Relaxed surfaces of Hf4CdZn (Cmmm)

Miller indices refer to the conventional cell with roughly a = 4.6 Å, b = 11.4 Å, c = 4.6 Å. A slab's termination, or an adsorbate's site, needn't be the most stable one. Unless it was free, the lattice is the bulk crystal's, which may come from another functional.

A (010) slab (3 Cd, 12 Hf and 3 Zn atoms), relaxed in r2SCAN with the first 6 atoms held:
18
Lattice="4.6385 0 0 0 4.6352 0 0 0 30.3979" pbc="T T F"
Zn 2.319 0 13.258
Cd 0 2.318 13.258
Hf 0 0 15.137
Hf 2.319 2.318 15.132
Hf 2.319 0 17.14
Hf 0 2.318 17.135
Cd 0 0 7.375
Zn 2.319 2.318 7.659
Hf 2.319 0 9.345
Hf 0 2.318 9.351
Hf 0 0 11.392
Hf 2.319 2.318 11.385
Cd 0 0 19.008
Zn 2.319 2.318 19.006
Hf 2.319 0 20.877
Hf 0 2.318 20.877
Hf 0 0 22.79
Hf 2.319 2.318 22.796

A (010) slab (6 Cd, 24 Hf and 6 Zn atoms), relaxed in r2SCAN:
36
Lattice="4.6352 0 0 0 9.2771 0 0 0 32.2727" pbc="T T F"
Cd 0 9.085 7.392
Zn 2.318 7.081 7.701
Hf 2.318 0.021 9.374
Hf 0 2.314 9.414
Hf 2.318 4.661 9.423
Hf 0 6.934 9.38
Hf 0 0.011 11.378
Hf 2.318 2.326 11.363
Hf 0 4.631 11.372
Hf 2.318 6.964 11.378
Cd 2.318 0.006 13.261
Zn 0 2.326 13.267
Cd 2.318 4.64 13.256
Zn 0 6.963 13.259
Hf 0 0.007 15.141
Hf 2.318 2.326 15.129
Hf 0 4.643 15.134
Hf 2.318 6.96 15.134
Hf 2.318 0.004 17.139
Hf 0 2.322 17.139
Hf 2.318 4.645 17.132
Hf 0 6.964 17.144
Cd 0 0.001 19.017
Zn 2.318 2.324 19.013
Cd 0 4.645 19.012
Zn 2.318 6.964 19.006
Hf 0 2.326 20.895
Hf 2.318 4.649 20.894
Hf 0 6.964 20.909
Hf 2.318 9.269 20.901
Hf 0 0.023 22.85
Hf 2.318 2.296 22.893
Hf 0 4.66 22.899
Hf 2.318 6.952 22.859
Zn 0 2.443 24.572
Cd 2.318 4.447 24.881

A (001) slab (3 Cd, 12 Hf and 3 Zn atoms), relaxed in r2SCAN with the first 6 atoms held:
18
Lattice="4.6352 0 0 2.3176 5.7576 0 0 0 26.5963" pbc="T T F"
Cd 0 0 12.139
Hf 2.318 1.88 12.139
Hf 4.635 3.878 12.139
Zn 2.318 0 14.458
Hf 4.635 1.875 14.458
Hf 2.318 3.883 14.458
Cd 0 0 6.959
Hf 2.318 1.744 7.75
Hf 4.635 4.013 7.75
Hf 4.635 1.833 9.783
Hf 2.318 3.925 9.783
Zn 2.318 0 9.943
Cd 0 0 16.689
Hf 2.318 1.887 16.82
Hf 4.635 3.871 16.82
Zn 2.318 0 19.048
Hf 4.635 1.798 19.004
Hf 2.318 3.959 19.004

A (131) slab (5 Cd, 20 Hf and 5 Zn atoms), relaxed in r2SCAN:
30
Lattice="6.5575 0 0 1.6429 7.5722 0 0 0 25.0298" pbc="T T F"
Cd 1.637 3.25 7.283
Hf 3.257 0.777 7.632
Hf 6.571 0.777 7.616
Zn 4.915 3.222 7.587
Hf 3.293 5.784 7.59
Hf 6.544 5.801 7.593
Zn 1.63 1.235 10.03
Cd 4.921 1.265 10.049
Hf 3.247 3.739 9.966
Hf 6.587 3.734 9.956
Hf 1.634 6.328 10.069
Hf 4.925 6.316 10.081
Hf 3.271 1.542 12.502
Hf 6.556 1.555 12.524
Hf 1.639 4.138 12.528
Hf 4.912 4.125 12.506
Cd 3.276 6.626 12.515
Zn 6.555 6.626 12.515
Hf 1.628 6.936 14.949
Zn 3.28 4.445 15
Cd 6.546 4.415 14.981
Hf 4.919 6.924 14.961
Hf 1.663 1.941 15.064
Hf 4.881 1.946 15.073
Zn 6.553 2.458 17.443
Hf 1.653 4.903 17.398
Hf 4.896 4.903 17.414
Hf 3.26 7.468 17.44
Hf 6.567 7.451 17.437
Cd 3.273 2.43 17.747

A (110) slab (8 Cd, 32 Hf and 8 Zn atoms), relaxed in r2SCAN:
48
Lattice="6.2065 0 0 0 9.2771 0 0 0 32.1997" pbc="T T F"
Zn 0.679 6.958 7.797
Hf 5.169 0.02 8.44
Hf 5.169 4.618 8.44
Cd 1.832 0.037 8.801
Cd 1.832 4.601 8.801
Hf 3.365 6.958 9.334
Hf 3.353 2.319 9.431
Hf 0.028 2.319 10.251
Hf 6.163 6.958 10.348
Hf 4.267 0.008 11.204
Hf 4.267 4.63 11.204
Zn 2.584 6.958 11.948
Zn 2.56 2.319 12.019
Hf 0.913 4.642 12.321
Hf 0.913 9.274 12.321
Hf 5.276 2.319 13.2
Hf 5.257 6.958 13.26
Cd 3.423 0.023 14.042
Cd 3.423 4.615 14.042
Hf 1.745 2.319 14.72
Hf 1.766 6.958 14.655
Hf 6.108 4.641 15.303
Hf 6.108 9.275 15.303
Zn 4.343 2.319 16.074
Zn 4.311 6.958 16.126
Hf 2.547 0.003 16.896
Hf 2.547 4.636 16.896
Hf 0.682 2.319 17.544
Hf 0.703 6.958 17.479
Cd 5.231 4.662 18.158
Cd 5.231 9.254 18.158
Hf 3.397 2.319 18.94
Hf 3.378 6.958 19
Hf 1.534 0.003 19.879
Hf 1.534 4.635 19.879
Zn 6.094 6.958 20.181
Zn 6.07 2.319 20.251
Hf 4.387 4.647 20.996
Hf 4.387 9.269 20.996
Hf 2.491 2.319 21.852
Hf 2.42 6.958 21.948
Hf 5.301 6.958 22.769
Hf 5.289 2.319 22.866
Cd 0.616 4.676 23.398
Cd 0.616 9.24 23.398
Hf 3.485 4.659 23.759
Hf 3.485 9.257 23.759
Zn 1.769 2.319 24.403
